Relaxed structures: SrTiF6

The outermost plane of F on both faces of a (110) film of SrTiF6 was replaced by H, Cl or Br. The film has 24 atoms in its cell. They relaxed, at the in-plane lattice that an earlier step gave it.

A (110) film of SrTiF6, about 9 Å thick (on the ordered crystal's own axes), relaxed in PBEsol:
24
Lattice="6.0408 0 0 0 8.543 0 0 0 21.6855" pbc="T T F"
F 1.702 0 6.556
F 4.339 0 6.556
Ti 3.02 0 7.757
F 3.02 1.961 7.779
F 3.02 6.582 7.779
Sr 3.02 4.271 7.962
F 1.722 0 9.177
F 4.318 0 9.177
F 1.315 4.271 9.504
F 4.726 4.271 9.504
Sr 0 0 10.843
F 0 2.436 10.843
Ti 0 4.271 10.843
F 0 6.107 10.843
F 1.315 4.271 12.182
F 4.726 4.271 12.182
F 1.722 0 12.509
F 4.318 0 12.509
Sr 3.02 4.271 13.724
Ti 3.02 0 13.929
F 3.02 1.961 13.907
F 3.02 6.582 13.907
F 1.702 0 15.13
F 4.339 0 15.13

A (110) film of SrTiF6, about 9 Å thick (on the ordered crystal's own axes), with H for the outermost F, spin-polarized, relaxed in PBEsol:
24
Lattice="6.0408 0 0 0 8.543 0 0 0 21.5735" pbc="T T F"
H 2.088 0 6.36
H 3.953 0 6.36
Ti 3.02 0 7.803
F 3.02 1.932 7.784
F 3.02 6.611 7.784
Sr 3.02 4.271 7.903
F 1.467 0 8.934
F 4.574 0 8.934
F 1.325 4.271 9.439
F 4.716 4.271 9.439
Sr 0 0 10.787
F 0 2.43 10.787
Ti 0 4.271 10.787
F 0 6.113 10.787
F 1.325 4.271 12.135
F 4.716 4.271 12.135
F 1.467 0 12.639
F 4.574 0 12.639
Sr 3.02 4.271 13.671
Ti 3.02 0 13.771
F 3.02 1.932 13.79
F 3.02 6.611 13.79
H 2.088 0 15.213
H 3.953 0 15.213

A (110) film of SrTiF6, about 9 Å thick (on the ordered crystal's own axes), with Cl for the outermost F, relaxed in PBEsol:
24
Lattice="6.0408 0 0 0 8.543 0 0 0 21.5735" pbc="T T F"
Cl 1.47 0 6.119
Cl 4.571 0 6.119
Ti 3.02 0 7.728
F 3.02 1.946 7.823
F 3.02 6.597 7.823
Sr 3.02 4.271 7.895
F 1.701 0 9.11
F 4.34 0 9.11
F 1.316 4.271 9.447
F 4.725 4.271 9.447
Sr 0 0 10.787
F 0 2.434 10.787
Ti 0 4.271 10.787
F 0 6.109 10.787
F 1.316 4.271 12.126
F 4.725 4.271 12.126
F 1.701 0 12.464
F 4.34 0 12.464
Sr 3.02 4.271 13.679
Ti 3.02 0 13.845
F 3.02 1.946 13.75
F 3.02 6.597 13.75
Cl 1.47 0 15.455
Cl 4.571 0 15.455

A (110) film of SrTiF6, about 9 Å thick (on the ordered crystal's own axes), with Br for the outermost F, spin-polarized, relaxed in PBEsol:
24
Lattice="6.0408 0 0 0 8.543 0 0 0 21.5735" pbc="T T F"
Br 1.459 0 5.882
Br 4.582 0 5.882
Ti 3.02 0 7.733
F 3.02 1.923 7.806
F 3.02 6.62 7.806
Sr 3.02 4.271 7.915
F 1.659 0 9.046
F 4.382 0 9.046
F 1.331 4.271 9.421
F 4.71 4.271 9.421
Sr 0 0 10.787
F 0 2.411 10.787
Ti 0 4.271 10.787
F 0 6.132 10.787
F 1.331 4.271 12.152
F 4.71 4.271 12.152
F 1.659 0 12.527
F 4.382 0 12.527
Sr 3.02 4.271 13.658
Ti 3.02 0 13.841
F 3.02 1.923 13.767
F 3.02 6.62 13.767
Br 1.459 0 15.691
Br 4.582 0 15.691
